Relaxed structures: I41/amd Mo2N(100) on Pnma SrHfO3(010)

2 cells of Mo2N(100) on 2 of SrHfO3(010), with [010] along [101]; the film is strained by +3.1% and −4.1% in the plane and −0.5% along its normal. The learned potential PET-MAD placed the film on the substrate, for up to three pairs of terminations. DFT then relaxed up to 6 Å on each side of the interface, with the rest of the substrate held and the rest of the film rigid, and the same atoms of each slab alone.

The interface (20 Hf, 48 Mo, 24 N, 60 O and 20 Sr atoms), relaxed in r2SCAN+rVV10:
172
Lattice="5.7614 5.779 0 -5.7614 5.779 0 0 0 44.8" pbc="T T F"
O -2.52 2.734 6.737
O -0.359 5.622 6.736
O 5.402 5.622 6.736
O -2.52 8.513 6.737
Sr -0.113 3.11 6.88
Sr -2.763 5.997 6.876
Sr 2.999 5.997 6.876
Sr -0.113 8.889 6.88
O 1.177 1.712 8.498
O -4.055 4.602 8.499
O 1.706 4.602 8.499
O 1.177 7.491 8.498
Hf 0.015 0.022 8.732
Hf -2.896 2.91 8.732
Hf 2.866 2.91 8.732
Hf 0.015 5.801 8.732
O -1.184 4.08 9.02
O -1.693 6.971 9.02
O 4.068 6.971 9.02
O -1.184 9.859 9.02
Sr -0.018 2.741 10.832
O 2.497 2.986 10.815
Sr -2.86 5.629 10.831
Sr 2.902 5.629 10.831
O -5.375 5.875 10.815
O 0.386 5.875 10.815
Sr -0.018 8.52 10.832
O 2.497 8.765 10.815
O -1.258 4.152 12.555
O -1.622 7.042 12.555
O 4.139 7.042 12.555
O -1.259 9.931 12.555
Hf 0 0 12.846
Hf -2.881 2.889 12.846
Hf 2.881 2.889 12.846
Hf 0 5.779 12.846
O 1.258 1.627 13.138
O -4.139 4.516 13.138
O 1.622 4.516 13.138
O 1.259 7.406 13.138
O -2.488 2.81 14.883
Sr 0.03 3.031 14.883
O -0.393 5.7 14.883
O 5.369 5.7 14.883
Sr -2.91 5.92 14.883
Sr 2.851 5.92 14.883
O -2.488 8.589 14.883
Sr 0.03 8.81 14.883
O 1.258 1.627 16.628
O -4.139 4.516 16.628
O 1.622 4.516 16.628
O 1.259 7.406 16.628
Hf 0 0 16.919
Hf -2.881 2.889 16.919
Hf 2.881 2.889 16.919
Hf 0 5.779 16.919
O -1.258 4.152 17.211
O -1.622 7.042 17.211
O 4.139 7.042 17.211
O -1.259 9.931 17.211
Sr -0.03 2.748 18.956
O 2.488 2.969 18.956
Sr -2.851 5.638 18.956
Sr 2.91 5.638 18.956
O -5.369 5.858 18.956
O 0.393 5.858 18.956
Sr -0.03 8.527 18.956
O 2.488 8.748 18.956
O -1.226 4.121 20.711
O -1.659 7.014 20.748
O 4.098 7.002 20.74
O -1.214 9.896 20.776
Hf 2.863 2.888 20.994
Hf -5.74 5.778 20.994
Hf 0.015 5.77 20.981
Hf 2.862 8.661 20.98
O 1.198 1.694 21.24
O -4.071 4.582 21.26
O 1.689 4.593 21.25
O 1.187 7.477 21.281
O -2.54 2.848 23.013
O -0.334 5.688 23.016
O 5.508 5.774 23.035
O -2.637 8.633 23.035
Sr 0.033 2.913 23.116
Sr 2.952 5.798 23.106
Sr -2.92 5.913 23.097
Sr -0.067 8.796 23.103
O -4.294 4.349 24.928
Hf -2.862 2.909 24.986
O 1.46 4.365 24.956
Hf -0.004 5.787 24.988
O -4.303 7.226 24.977
O 1.483 7.199 24.957
Hf -0.015 0.03 25.13
Hf 2.885 2.919 25.131
O -1.425 7.227 25.117
O 4.308 7.224 25.143
O -1.4 10.097 25.106
O -1.361 4.271 25.186
N -2.886 2.914 27.205
N -2.82 5.74 27.217
N 0.004 5.799 27.201
N 0.08 8.617 27.213
Mo -1.367 1.391 27.31
Mo -1.286 4.199 27.349
Mo 1.52 4.282 27.294
Mo -4.407 4.447 27.29
Mo 1.603 7.082 27.323
Mo -4.296 7.224 27.269
Mo -1.522 7.328 27.308
Mo -1.404 10.097 27.285
Mo -2.787 2.811 29.273
Mo -0.032 2.946 29.329
Mo -2.797 5.718 29.296
Mo 0.082 5.725 29.27
Mo 2.848 5.835 29.328
Mo 0.085 8.607 29.29
N -1.269 1.296 29.42
N 1.45 1.457 29.368
N 1.6 4.197 29.393
N 4.329 4.347 29.389
Mo -5.551 5.589 29.428
Mo -2.676 8.485 29.441
Mo -1.231 4.146 31.43
Mo 1.649 7.034 31.43
Mo -1.351 1.378 31.516
N -2.848 2.878 31.45
Mo 1.531 4.264 31.516
Mo -4.333 4.368 31.495
N -2.71 5.629 31.476
N 0.034 5.767 31.456
Mo -4.208 7.134 31.495
Mo -1.446 7.253 31.481
N 0.171 8.521 31.475
Mo -1.328 10.021 31.499
N -1.276 1.301 33.647
Mo -2.764 2.797 33.558
Mo -0.004 2.916 33.564
N 1.604 4.191 33.647
Mo -5.551 5.591 33.561
Mo -2.795 5.709 33.558
Mo 0.116 5.687 33.558
Mo 2.877 5.806 33.564
N -4.283 7.208 33.648
Mo -2.67 8.481 33.561
Mo 0.086 8.598 33.558
N -1.403 10.098 33.648
N -2.854 2.881 35.663
Mo -1.189 4.101 35.701
Mo -4.369 4.405 35.699
N -2.709 5.63 35.664
N 0.027 5.77 35.663
Mo 1.692 6.99 35.701
Mo -1.489 7.295 35.699
N 0.172 8.52 35.664
Mo -1.327 1.343 35.79
Mo 1.553 4.233 35.79
Mo -4.237 7.164 35.787
Mo -1.356 10.054 35.787
Mo 0.152 2.753 37.734
Mo -2.869 2.9 37.661
Mo -2.687 5.603 37.663
Mo 3.033 5.643 37.734
Mo -5.706 5.74 37.735
Mo 0.012 5.789 37.661
Mo 0.194 8.493 37.663
Mo -2.825 8.63 37.735
N -1.443 1.461 38.049
N 1.438 4.351 38.049
N -4.113 7.034 38.05
N -1.232 9.924 38.05

The strained slab of I41/amd Mo2N(100) alone (48 Mo and 24 N atoms), relaxed in r2SCAN+rVV10:
72
Lattice="5.7614 5.779 0 -5.7614 5.779 0 0 0 25.6" pbc="T T F"
N -2.683 2.708 7.357
N 0.198 5.598 7.357
N -2.9 5.812 7.357
N -0.02 8.702 7.357
Mo -1.216 1.235 7.596
Mo 1.394 1.506 7.596
Mo 1.665 4.125 7.596
Mo -4.187 4.215 7.624
Mo -1.396 4.305 7.623
Mo 4.275 4.395 7.596
Mo -1.306 7.105 7.623
Mo 1.484 7.195 7.623
N -1.3 1.322 9.601
Mo -2.803 2.828 9.578
N 1.581 4.211 9.601
Mo -2.779 5.691 9.577
Mo 0.078 5.718 9.578
N -4.282 7.198 9.602
Mo 0.102 8.58 9.577
N -1.402 10.087 9.602
Mo -0.031 2.937 9.687
Mo -5.553 5.583 9.685
Mo 2.85 5.827 9.687
Mo -2.672 8.473 9.685
N -2.851 2.874 11.709
N -2.734 5.648 11.708
N 0.029 5.763 11.709
N 0.146 8.537 11.708
Mo -1.346 1.363 11.779
Mo -1.243 4.15 11.769
Mo 1.535 4.253 11.779
Mo -4.343 4.372 11.771
Mo 1.638 7.04 11.769
Mo -4.239 7.159 11.779
Mo -1.462 7.261 11.771
Mo -1.359 10.049 11.779
Mo -2.779 2.805 13.825
Mo -0.018 2.924 13.831
Mo -5.565 5.599 13.828
Mo -2.809 5.717 13.825
Mo 0.102 5.695 13.825
Mo 2.863 5.814 13.831
Mo -2.684 8.489 13.828
Mo 0.072 8.606 13.825
N -1.291 1.309 13.914
N 1.59 4.199 13.914
N -4.297 7.216 13.915
N -1.417 10.106 13.915
N -2.868 2.889 15.931
N -2.723 5.638 15.931
N 0.013 5.778 15.931
N 0.158 8.528 15.931
Mo -1.203 4.109 15.968
Mo -4.383 4.413 15.966
Mo 1.677 6.998 15.968
Mo -1.503 7.303 15.966
Mo -1.341 1.351 16.057
Mo 1.539 4.241 16.057
Mo -4.251 7.172 16.055
Mo -1.371 10.062 16.055
Mo -2.883 2.908 17.928
Mo -2.701 5.611 17.93
Mo -0.002 5.797 17.928
Mo 0.18 8.501 17.93
Mo 0.138 2.761 18.002
Mo -5.72 5.748 18.002
Mo 3.019 5.651 18.002
Mo -2.839 8.638 18.002
N -1.457 1.469 18.316
N 1.423 4.359 18.316
N -4.127 7.042 18.317
N -1.246 9.932 18.317

The interface (20 Hf, 48 Mo, 24 N, 60 O and 20 Sr atoms), relaxed in r2SCAN+rVV10:
172
Lattice="5.7614 5.779 0 -5.7614 5.779 0 0 0 44.8" pbc="T T F"
O -1.347 4.239 6.548
O -1.347 10.018 6.548
O -1.528 7.13 6.555
O 4.234 7.13 6.555
Hf -2.824 2.899 6.805
Hf -0.056 5.787 6.804
Hf 5.706 5.787 6.804
Hf -2.824 8.678 6.805
O 1.383 1.493 6.986
O -4.259 4.384 6.987
O 1.503 4.384 6.987
O 1.383 7.272 6.986
Sr 0.044 2.965 8.615
Sr -2.925 5.855 8.618
Sr 2.836 5.855 8.618
Sr 0.044 8.744 8.615
O -2.511 2.837 8.744
O -0.365 5.722 8.743
O 5.396 5.722 8.743
O -2.511 8.616 8.744
O 1.238 1.646 10.484
O -4.118 4.537 10.487
O 1.643 4.537 10.487
O 1.238 7.425 10.484
Hf 2.87 2.878 10.79
Hf 0.008 5.767 10.79
Hf 2.87 8.657 10.79
Hf 0.008 11.546 10.79
O -1.258 4.152 11.068
O -1.622 7.042 11.068
O 4.139 7.042 11.068
O -1.259 9.931 11.068
Sr -0.03 2.748 12.813
O 2.488 2.969 12.813
Sr -2.851 5.638 12.813
Sr 2.91 5.638 12.813
O -5.369 5.858 12.813
O 0.393 5.858 12.813
Sr -0.03 8.527 12.813
O 2.488 8.748 12.813
O -1.258 4.152 14.558
O -1.622 7.042 14.558
O 4.139 7.042 14.558
O -1.259 9.931 14.558
Hf 0 0 14.85
Hf -2.881 2.889 14.85
Hf 2.881 2.889 14.85
Hf 0 5.779 14.85
O 1.258 1.627 15.141
O -4.139 4.516 15.141
O 1.622 4.516 15.141
O 1.259 7.406 15.141
O -2.488 2.81 16.886
Sr 0.03 3.031 16.886
O -0.393 5.7 16.886
O 5.369 5.7 16.886
Sr -2.91 5.92 16.886
Sr 2.851 5.92 16.886
O -2.488 8.589 16.886
Sr 0.03 8.81 16.886
O 1.258 1.627 18.631
O -4.139 4.516 18.631
O 1.622 4.516 18.631
O 1.259 7.406 18.631
Hf 0 0 18.923
Hf -2.881 2.889 18.923
Hf 2.881 2.889 18.923
Hf 0 5.779 18.923
O -1.258 4.152 19.214
O -1.622 7.042 19.214
O 4.139 7.042 19.214
O -1.259 9.931 19.214
Sr -0.023 2.736 20.946
Sr -2.871 5.649 20.946
Sr 2.911 5.631 20.947
Sr -0.019 8.541 20.944
O 2.506 2.955 20.952
O -5.395 5.852 20.953
O 0.374 5.865 20.964
O 2.519 8.744 20.966
O -1.253 9.921 22.735
O -1.237 4.142 22.783
O -1.623 7.033 22.773
O 4.111 7.027 22.76
Hf 0.001 0.015 23.03
Hf -2.897 2.905 23.023
Hf 2.855 2.906 23.019
Hf 0.029 5.791 23.009
O 1.209 1.672 23.169
O -4.111 4.544 23.186
O 1.671 4.568 23.179
O 1.233 7.442 23.227
Sr -0.034 3.058 24.842
Sr -2.83 5.941 24.797
Sr -0.124 8.844 24.8
Sr 2.899 5.987 24.852
O -2.678 8.544 25.05
O -2.579 2.757 25.091
O -0.166 5.616 25.09
O 5.519 5.669 25.051
Mo -0.138 5.761 27.206
N -4.064 6.821 27.159
Mo 2.837 8.661 27.213
N -1.145 9.686 27.261
N 1.456 4.158 27.399
Mo -2.72 8.383 27.366
Mo 0.103 11.301 27.359
N 4.338 7.045 27.456
Mo 0.245 2.496 27.747
Mo -2.675 5.415 27.69
Mo 3.107 5.378 27.747
Mo 0.287 8.268 27.662
N 0.16 5.471 29.483
Mo -4.124 6.882 29.495
N 3.049 8.357 29.469
Mo -1.224 9.763 29.499
Mo 1.657 3.963 29.552
Mo 4.544 6.849 29.563
Mo -1.347 6.995 29.596
N 0.288 8.243 29.646
Mo 1.536 9.877 29.62
Mo -1.111 3.859 29.689
N -2.596 5.359 29.668
Mo 1.771 6.744 29.688
N -4.153 6.912 31.624
Mo 0.102 2.644 31.74
N 1.722 3.908 31.689
Mo 0.215 5.426 31.707
Mo 2.989 5.529 31.738
N 4.601 6.802 31.704
Mo -2.551 8.196 31.668
Mo 3.086 8.318 31.71
N -1.271 9.801 31.651
Mo 0.327 11.086 31.672
Mo -2.654 5.406 31.76
Mo 0.234 8.296 31.755
Mo -1.113 3.865 33.786
Mo 1.643 3.983 33.782
Mo 1.767 6.755 33.786
Mo -4.088 6.85 33.783
Mo 4.524 6.872 33.782
Mo -1.328 6.969 33.789
Mo -1.208 9.74 33.783
Mo 1.553 9.859 33.789
N -2.6 5.354 33.871
N 0.154 5.482 33.872
N 0.281 8.243 33.871
N 3.035 8.371 33.872
Mo 0.068 2.679 35.924
N 1.729 3.904 35.889
Mo 2.949 5.569 35.924
N 4.61 6.793 35.889
N -4.178 6.934 35.888
Mo -2.513 8.154 35.925
N -1.297 9.823 35.888
Mo 0.368 11.043 35.925
Mo -2.651 5.396 36.014
Mo 0.2 5.438 36.012
Mo 0.23 8.286 36.014
Mo 3.081 8.328 36.012
Mo 1.751 3.877 37.887
Mo 4.632 6.767 37.887
Mo -4.192 6.953 37.885
Mo -1.311 9.842 37.885
Mo -1.268 4.014 37.959
Mo -1.171 6.806 37.959
Mo 1.613 6.904 37.959
Mo 1.709 9.696 37.959
N 0.325 5.308 38.275
N -2.767 5.514 38.273
N 3.206 8.198 38.275
N 0.114 8.404 38.273
